Relaxed surfaces of B6As (R-3m)

Miller indices refer to the conventional cell with roughly a = 6.1 Å, c = 11.9 Å. A slab's termination, or an adsorbate's site, needn't be the most stable one. Unless it was free, the lattice is the bulk crystal's, which may come from another functional.

A (01-12) slab (4 As and 24 B atoms), relaxed in RPBE:
28
Lattice="5.3647 0 0 0 6.1882 0 0 0 20.723" pbc="T T F"
B 1.039 0 7.083
B 2.425 0.798 7.218
As 5.237 3.094 7.246
B 2.425 5.391 7.218
B 0.961 1.478 7.955
B 0.961 4.71 7.955
B 3.587 0 8.336
B 5.325 0 8.475
B 2.565 1.445 8.8
B 2.565 4.743 8.8
As 3.657 3.094 9.109
B 1.075 0.966 9.707
B 1.075 5.222 9.707
B 2.56 0 9.821
B 4.556 3.094 10.902
B 0.676 2.128 11.016
B 0.676 4.06 11.016
As 3.459 0 11.614
B 4.552 1.649 11.923
B 4.552 4.539 11.923
B 1.791 3.094 12.248
B 3.529 3.094 12.387
B 0.79 1.616 12.768
B 0.79 4.572 12.768
As 1.879 0 13.477
B 4.691 2.296 13.505
B 4.691 3.892 13.505
B 0.712 3.094 13.64

A (01-12) slab with N added as an adsorbate (4 As, 24 B and 1 N atoms, net moment 1 μB), relaxed in RPBE with the first 14 atoms held:
29
Lattice="5.3647 0 0 0 6.1882 0 0 0 20.723" pbc="T T F"
B 1.039 0 5.833
B 2.425 0.798 5.968
As 5.237 3.094 5.996
B 2.425 5.391 5.968
B 0.961 1.478 6.705
B 0.961 4.71 6.705
B 3.587 0 7.086
B 5.325 0 7.225
B 2.565 1.445 7.55
B 2.565 4.743 7.55
As 3.657 3.094 7.859
B 1.075 0.966 8.457
B 1.075 5.222 8.457
B 2.56 0 8.571
B 4.529 3.094 9.666
B 0.673 2.094 9.778
B 0.673 4.094 9.778
As 3.448 0 10.387
B 4.551 1.662 10.703
B 4.552 4.526 10.703
B 1.773 3.094 10.998
B 3.531 3.094 11.144
B 0.785 1.634 11.494
B 0.785 4.555 11.494
As 1.845 0 12.247
B 4.638 2.213 12.332
B 4.638 3.976 12.332
B 0.798 3.094 12.482
N 5.03 3.095 13.507

A (01-12) slab with N added as an adsorbate (4 As, 24 B and 1 N atoms, net moment 0.6 μB), relaxed in RPBE with the first 14 atoms held:
29
Lattice="5.3647 0 0 0 6.1882 0 0 0 20.723" pbc="T T F"
B 1.039 0 5.833
B 2.425 0.798 5.968
As 5.237 3.094 5.996
B 2.425 5.391 5.968
B 0.961 1.478 6.705
B 0.961 4.71 6.705
B 3.587 0 7.086
B 5.325 0 7.225
B 2.565 1.445 7.55
B 2.565 4.743 7.55
As 3.657 3.094 7.859
B 1.075 0.966 8.457
B 1.075 5.222 8.457
B 2.56 0 8.571
B 0.644 2.097 9.738
B 4.545 3.094 9.687
B 0.644 4.092 9.738
As 3.487 0 10.373
B 4.575 1.657 10.709
B 4.575 4.532 10.708
B 1.748 3.094 10.896
B 3.459 3.094 11.192
B 0.819 1.617 11.49
B 0.819 4.572 11.49
As 1.895 0 12.242
B 4.79 2.227 12.386
B 0.892 3.095 12.37
B 4.79 3.962 12.385
N 3.689 3.094 12.847

A (20-25) slab (10 As and 60 B atoms), relaxed in RPBE:
70
Lattice="6.1882 0 0 -3.0941 11.9933 0 0 0 22.8387" pbc="T T F"
As 0 5.995 7.22
B 3.094 4.196 7.3
B 0.899 1.629 7.614
B 5.289 1.629 7.614
B 1.347 0.011 7.927
B 4.842 0.011 7.927
B 2.048 2.931 7.928
B 4.14 2.931 7.928
B 1.618 4.784 8.018
B 4.571 4.784 8.018
B 3.094 5.619 8.171
As 0 11.099 8.417
As 3.094 8.832 8.565
B 0 0.576 8.722
B 3.094 10.96 8.813
B 0 7.498 8.945
B 3.094 2.7 9.424
B 1.681 3.764 9.495
B 4.507 3.764 9.495
B 2.151 5.465 9.646
B 4.037 5.465 9.646
B 0 9.325 9.586
B -1.442 8.332 9.749
B 1.442 8.332 9.749
B -1.003 6.649 10.147
B 1.003 6.649 10.147
As 3.094 0.803 10.3
As 0 3.252 10.449
B 3.094 4.153 10.542
B 3.094 11.639 10.509
B 0 1.36 11.204
B -0.974 9.413 11.152
B 0.974 9.413 11.152
B 1.417 0.317 11.385
B 4.771 0.317 11.385
B -1.417 7.734 11.454
B 1.417 7.734 11.454
B 0 6.692 11.634
B -2.12 10.632 11.687
B 2.12 10.632 11.687
B 3.094 3.899 12.297
B 0 8.405 12.329
As 0 4.8 12.389
As 3.094 7.249 12.539
B 1.003 1.403 12.692
B 5.186 1.403 12.692
B -1.653 11.713 13.089
B 1.653 11.713 13.089
B 2.151 2.587 13.193
B 4.037 2.587 13.193
B 1.681 4.288 13.344
B 4.507 4.288 13.344
B 3.094 10.719 13.252
B 3.094 5.351 13.415
B 0 0.553 13.894
B 0 9.085 14.026
B 0 7.476 14.116
As 0 11.213 14.273
As 3.094 8.946 14.422
B 3.094 2.433 14.668
B 1.618 3.268 14.821
B 4.571 3.268 14.821
B 2.048 5.12 14.91
B 4.14 5.12 14.91
B -1.347 8.041 14.912
B 1.347 8.041 14.912
B -0.899 6.422 15.225
B 0.899 6.422 15.225
B 3.094 3.855 15.539
As 0 2.057 15.619

A (20-25) slab with N added as an adsorbate (10 As, 60 B and 1 N atoms), relaxed in RPBE with the first 44 atoms held:
71
Lattice="6.1882 0 0 -3.0941 11.9933 0 0 0 22.8387" pbc="T T F"
As 0 5.995 5.97
B 3.094 4.196 6.05
B 0.899 1.629 6.364
B 5.289 1.629 6.364
B 1.347 0.011 6.677
B 4.842 0.011 6.677
B 2.048 2.931 6.678
B 4.14 2.931 6.678
B 1.618 4.784 6.768
B 4.571 4.784 6.768
B 3.094 5.619 6.921
As 0 11.099 7.167
As 3.094 8.832 7.315
B 0 0.576 7.472
B 3.094 10.96 7.563
B 0 7.498 7.695
B 3.094 2.7 8.174
B 1.681 3.764 8.245
B 4.507 3.764 8.245
B 0 9.325 8.336
B 2.151 5.465 8.396
B 4.037 5.465 8.396
B -1.442 8.332 8.499
B 1.442 8.332 8.499
B -1.003 6.649 8.897
B 1.003 6.649 8.897
As 3.094 0.803 9.05
As 0 3.252 9.199
B 3.094 4.153 9.292
B 3.094 11.639 9.259
B -0.974 9.413 9.902
B 0.974 9.413 9.902
B 0 1.36 9.954
B 1.417 0.317 10.135
B 4.771 0.317 10.135
B -1.417 7.734 10.204
B 1.417 7.734 10.204
B 0 6.692 10.384
B -2.12 10.632 10.437
B 2.12 10.632 10.437
B 3.094 3.899 11.047
As 0 4.8 11.139
B 0 8.405 11.079
As 3.094 7.249 11.289
B 0.985 1.428 11.381
B 5.219 1.428 11.388
B 2.165 2.565 11.854
B 4.046 2.575 11.861
B -1.628 11.787 11.851
B 1.656 11.778 11.86
B 3.121 10.763 11.991
B 1.674 4.227 12.097
B 4.503 4.255 12.106
B 3.068 5.308 12.196
B 0.014 0.565 12.604
B 0.024 8.241 12.809
As 3.209 8.981 13.098
As 0.016 11.803 13.182
B 3.108 2.012 13.275
B 1.628 3.053 13.505
B 4.594 3.076 13.506
B -1.393 7.858 13.645
B 2.128 4.826 13.726
B 4.043 4.903 13.716
B 1.512 8.147 13.764
B -1.191 6.273 14.094
B 3.119 3.491 14.219
As 0.012 1.954 14.319
B 0.027 7.364 14.331
B 1.162 6.042 14.428
N 1.499 7.322 14.965

A (20-25) slab with N added as an adsorbate (10 As, 60 B and 1 N atoms), relaxed in RPBE with the first 44 atoms held:
71
Lattice="6.1882 0 0 -3.0941 11.9933 0 0 0 22.8387" pbc="T T F"
As 0 5.995 5.97
B 3.094 4.196 6.05
B 0.899 1.629 6.364
B 5.289 1.629 6.364
B 1.347 0.011 6.677
B 4.842 0.011 6.677
B 2.048 2.931 6.678
B 4.14 2.931 6.678
B 1.618 4.784 6.768
B 4.571 4.784 6.768
B 3.094 5.619 6.921
As 0 11.099 7.167
As 3.094 8.832 7.315
B 0 0.576 7.472
B 3.094 10.96 7.563
B 0 7.498 7.695
B 3.094 2.7 8.174
B 1.681 3.764 8.245
B 4.507 3.764 8.245
B 0 9.325 8.336
B 2.151 5.465 8.396
B 4.037 5.465 8.396
B -1.442 8.332 8.499
B 1.442 8.332 8.499
B -1.003 6.649 8.897
B 1.003 6.649 8.897
As 3.094 0.803 9.05
As 0 3.252 9.199
B 3.094 4.153 9.292
B 3.094 11.639 9.259
B -0.974 9.413 9.902
B 0.974 9.413 9.902
B 0 1.36 9.954
B 1.417 0.317 10.135
B 4.771 0.317 10.135
B -1.417 7.734 10.204
B 1.417 7.734 10.204
B 0 6.692 10.384
B -2.12 10.632 10.437
B 2.12 10.632 10.437
B 3.094 3.899 11.047
As 0 4.8 11.139
B 0 8.405 11.079
As 3.094 7.249 11.289
B 0.977 1.427 11.389
B 5.211 1.427 11.389
B 2.148 2.578 11.858
B 4.04 2.578 11.858
B -1.644 11.778 11.87
B 1.644 11.778 11.87
B 3.094 10.746 12.018
B 1.677 4.245 12.1
B 4.511 4.245 12.1
B 3.094 5.31 12.176
B 0 0.563 12.61
B 0 8.412 12.753
As 3.094 8.842 13.182
As 0 11.849 13.212
B 3.094 2.029 13.279
B 1.602 3.084 13.507
B 4.586 3.084 13.507
B 0 6.876 13.599
B 2.168 4.868 13.72
B 4.02 4.868 13.72
B -1.335 7.936 14.062
B 1.335 7.936 14.062
B 3.094 3.492 14.215
B -1.382 6.264 14.215
B 1.381 6.264 14.215
N 0 8.728 14.209
As 0 1.965 14.319

A (20-25) slab (10 As and 60 B atoms), relaxed in RPBE with the first 44 atoms held:
70
Lattice="6.1882 0 0 -3.0941 11.9933 0 0 0 22.8387" pbc="T T F"
As 0 5.995 5.97
B 3.094 4.196 6.05
B 0.899 1.629 6.364
B 5.289 1.629 6.364
B 1.347 0.011 6.677
B 4.842 0.011 6.677
B 2.048 2.931 6.678
B 4.14 2.931 6.678
B 1.618 4.784 6.768
B 4.571 4.784 6.768
B 3.094 5.619 6.921
As 0 11.099 7.167
As 3.094 8.832 7.315
B 0 0.576 7.472
B 3.094 10.96 7.563
B 0 7.498 7.695
B 3.094 2.7 8.174
B 1.681 3.764 8.245
B 4.507 3.764 8.245
B 0 9.325 8.336
B 2.151 5.465 8.396
B 4.037 5.465 8.396
B -1.442 8.332 8.499
B 1.442 8.332 8.499
B -1.003 6.649 8.897
B 1.003 6.649 8.897
As 3.094 0.803 9.05
As 0 3.252 9.199
B 3.094 4.153 9.292
B 3.094 11.639 9.259
B -0.974 9.413 9.902
B 0.974 9.413 9.902
B 0 1.36 9.954
B 1.417 0.317 10.135
B 4.771 0.317 10.135
B -1.417 7.734 10.204
B 1.417 7.734 10.204
B 0 6.692 10.384
B -2.12 10.632 10.437
B 2.12 10.632 10.437
B 3.094 3.899 11.047
As 0 4.8 11.139
B 0 8.405 11.079
As 3.094 7.249 11.289
B 0.981 1.429 11.389
B 5.207 1.429 11.389
B 2.15 2.579 11.865
B 4.038 2.579 11.865
B -1.643 11.779 11.865
B 1.643 11.779 11.865
B 3.094 10.742 12.01
B 1.681 4.251 12.092
B 4.507 4.251 12.093
B 3.094 5.314 12.161
B 0 0.567 12.608
B 0.001 8.297 12.804
As 3.095 8.899 13.161
As 0 11.82 13.202
B 3.094 2.039 13.282
B 1.612 3.099 13.511
B 4.576 3.098 13.511
B -1.447 7.863 13.607
B 1.448 7.865 13.611
B 2.135 4.936 13.695
B 4.053 4.935 13.696
B -1.178 6.29 14.081
B 1.178 6.291 14.081
B 3.094 3.551 14.203
As 0 1.981 14.315
B 0 7.436 14.277

A (10-14) slab (6 As and 36 B atoms), relaxed in RPBE:
42
Lattice="6.1882 0 0 0 8.1899 0 0 0 20.7498" pbc="T T F"
B 3.094 0.842 7.155
As 3.094 7.067 7.18
B 1.779 1.9 7.307
B 4.409 1.9 7.307
B 0 5.965 7.546
B 2.211 3.506 7.601
B 3.977 3.506 7.601
As 0 1.223 7.857
B 1.005 4.674 8.044
B 5.183 4.674 8.044
B 1.458 6.453 8.283
B 4.731 6.453 8.283
B 3.094 2.043 8.458
B 0 7.458 8.475
B 0 4.302 9.504
B 1.428 5.352 9.679
B 4.76 5.352 9.679
B 0.974 7.073 9.965
B 5.214 7.073 9.965
B 3.094 1.402 10.054
As 0 2.349 10.1
As 3.094 4.708 10.65
B 0 5.655 10.696
B 2.12 8.174 10.785
B 4.068 8.174 10.785
B 1.666 1.705 11.07
B 4.522 1.705 11.07
B 3.094 2.755 11.246
B 0 5.015 12.292
B 3.094 7.789 12.275
B 1.636 0.604 12.467
B 4.552 0.604 12.467
B 2.089 2.383 12.706
B 4.099 2.383 12.706
As 3.094 5.834 12.893
B 0.883 3.551 13.149
B 5.305 3.551 13.149
B 3.094 1.092 13.204
B 1.315 5.157 13.443
B 4.873 5.157 13.443
B 0 6.215 13.595
As 0 8.18 13.57

A (10-14) slab with N added as an adsorbate (6 As, 36 B and 1 N atoms), relaxed in RPBE with the first 21 atoms held:
43
Lattice="6.1882 0 0 0 8.1899 0 0 0 20.7498" pbc="T T F"
B 3.094 0.833 5.942
As 3.094 7.04 5.85
B 1.77 1.895 6.103
B 4.418 1.895 6.103
B 2.209 3.505 6.324
B 3.979 3.505 6.324
B 0 5.968 6.295
As 0 1.216 6.638
B 1.009 4.674 6.782
B 5.18 4.674 6.782
B 1.466 6.456 7.017
B 4.722 6.456 7.017
B 3.094 2.045 7.221
B 0 7.452 7.226
B 0 4.302 8.244
B 1.43 5.353 8.416
B 4.759 5.353 8.416
B 0.98 7.069 8.709
B 5.208 7.069 8.709
B 3.094 1.405 8.818
As 0 2.352 8.863
As 3.094 4.698 9.398
B 0 5.706 9.448
B 2.119 8.168 9.504
B 4.07 8.168 9.504
B 1.663 1.689 9.832
B 4.525 1.689 9.832
B 3.094 2.731 9.992
B 3.094 7.712 10.971
B 0 5.547 11.135
B 1.636 0.527 11.187
B 4.552 0.527 11.187
B 2.187 2.273 11.474
B 4.001 2.273 11.474
As 3.094 5.784 11.642
B 3.094 0.923 11.97
As 0 7.979 12.208
B 1.22 3.396 12.332
B 4.968 3.396 12.332
B 1.328 5.158 12.312
B 4.86 5.158 12.312
N 0 3.042 12.819
B 0 6.022 12.777

A (10-14) slab with N added as an adsorbate (6 As, 36 B and 1 N atoms), relaxed in RPBE with the first 21 atoms held:
43
Lattice="6.1882 0 0 0 8.1899 0 0 0 20.7498" pbc="T T F"
B 3.094 0.833 5.942
As 3.094 7.04 5.85
B 1.77 1.895 6.103
B 4.418 1.895 6.103
B 2.209 3.505 6.324
B 3.979 3.505 6.324
B 0 5.968 6.295
As 0 1.216 6.638
B 1.009 4.674 6.782
B 5.18 4.674 6.782
B 1.466 6.456 7.017
B 4.722 6.456 7.017
B 3.094 2.045 7.221
B 0 7.452 7.226
B 0 4.302 8.244
B 1.43 5.353 8.416
B 4.759 5.353 8.416
B 0.98 7.069 8.709
B 5.208 7.069 8.709
B 3.094 1.405 8.818
As 0 2.352 8.863
As 3.082 4.687 9.388
B 6.186 5.712 9.43
B 2.121 8.164 9.509
B 4.08 8.174 9.513
B 1.662 1.676 9.848
B 4.53 1.694 9.835
B 3.086 2.722 9.994
B 3.114 7.702 10.973
B 6.176 5.611 11.101
B 1.642 0.492 11.198
B 4.581 0.549 11.212
B 2.196 2.239 11.504
B 4.001 2.331 11.473
As 2.992 5.767 11.611
B 3.109 0.914 11.973
N 4.721 3.424 12.271
B 1.237 5.01 12.341
B 4.708 4.981 12.265
As 6.174 7.959 12.281
B 1.344 3.367 12.367
B 6.003 3.164 12.623
B 6.029 5.898 12.7

A (10-14) slab with N added as an adsorbate (6 As, 36 B and 1 N atoms), relaxed in RPBE with the first 21 atoms held:
43
Lattice="6.1882 0 0 0 8.1899 0 0 0 20.7498" pbc="T T F"
B 3.094 0.833 5.942
As 3.094 7.04 5.85
B 1.77 1.895 6.103
B 4.418 1.895 6.103
B 2.209 3.505 6.324
B 3.979 3.505 6.324
B 0 5.968 6.295
As 0 1.216 6.638
B 1.009 4.674 6.782
B 5.18 4.674 6.782
B 1.466 6.456 7.017
B 4.722 6.456 7.017
B 3.094 2.045 7.221
B 0 7.452 7.226
B 0 4.302 8.244
B 1.43 5.353 8.416
B 4.759 5.353 8.416
B 0.98 7.069 8.709
B 5.208 7.069 8.709
B 3.094 1.405 8.818
As 0 2.352 8.863
As 3.094 4.725 9.379
B 0 5.672 9.469
B 2.106 8.176 9.535
B 4.082 8.176 9.535
B 1.672 1.711 9.805
B 4.516 1.711 9.805
B 3.094 2.766 9.93
B 3.094 7.744 11.016
B 1.626 0.623 11.2
B 4.562 0.623 11.2
B 0 5.282 11.159
B 2.216 2.336 11.4
B 3.972 2.336 11.4
As 3.094 5.786 11.608
B 3.094 1.007 11.935
B 1.37 5.057 12.246
B 4.819 5.057 12.246
B 1.182 3.333 12.273
B 5.006 3.333 12.273
As 0 0.587 12.524
N 0 2.611 12.659
B 0 5.515 12.879

A (10-14) slab (6 As and 36 B atoms), relaxed in RPBE with the first 21 atoms held:
42
Lattice="6.1882 0 0 0 8.1899 0 0 0 20.7498" pbc="T T F"
B 3.094 0.833 5.942
As 3.094 7.04 5.85
B 1.77 1.895 6.103
B 4.418 1.895 6.103
B 2.209 3.505 6.324
B 3.979 3.505 6.324
B 0 5.968 6.295
As 0 1.216 6.638
B 1.009 4.674 6.782
B 5.18 4.674 6.782
B 1.466 6.456 7.017
B 4.722 6.456 7.017
B 3.094 2.045 7.221
B 0 7.452 7.226
B 0 4.302 8.244
B 1.43 5.353 8.416
B 4.759 5.353 8.416
B 0.98 7.069 8.709
B 5.208 7.069 8.709
B 3.094 1.405 8.818
As 0 2.352 8.863
As 3.094 4.706 9.387
B 0 5.652 9.433
B 2.115 8.177 9.54
B 4.074 8.177 9.54
B 1.664 1.704 9.833
B 4.524 1.704 9.833
B 3.094 2.755 10.006
B 0 5.012 11.03
B 3.094 7.794 11.024
B 1.628 0.601 11.232
B 4.56 0.601 11.232
B 2.085 2.382 11.467
B 4.103 2.382 11.467
As 3.094 5.84 11.614
B 0.886 3.552 11.925
B 5.302 3.552 11.924
B 3.094 1.089 11.953
B 4.863 5.161 12.149
B 1.325 5.161 12.15
B 0 6.22 12.312
As 0 0.014 12.396
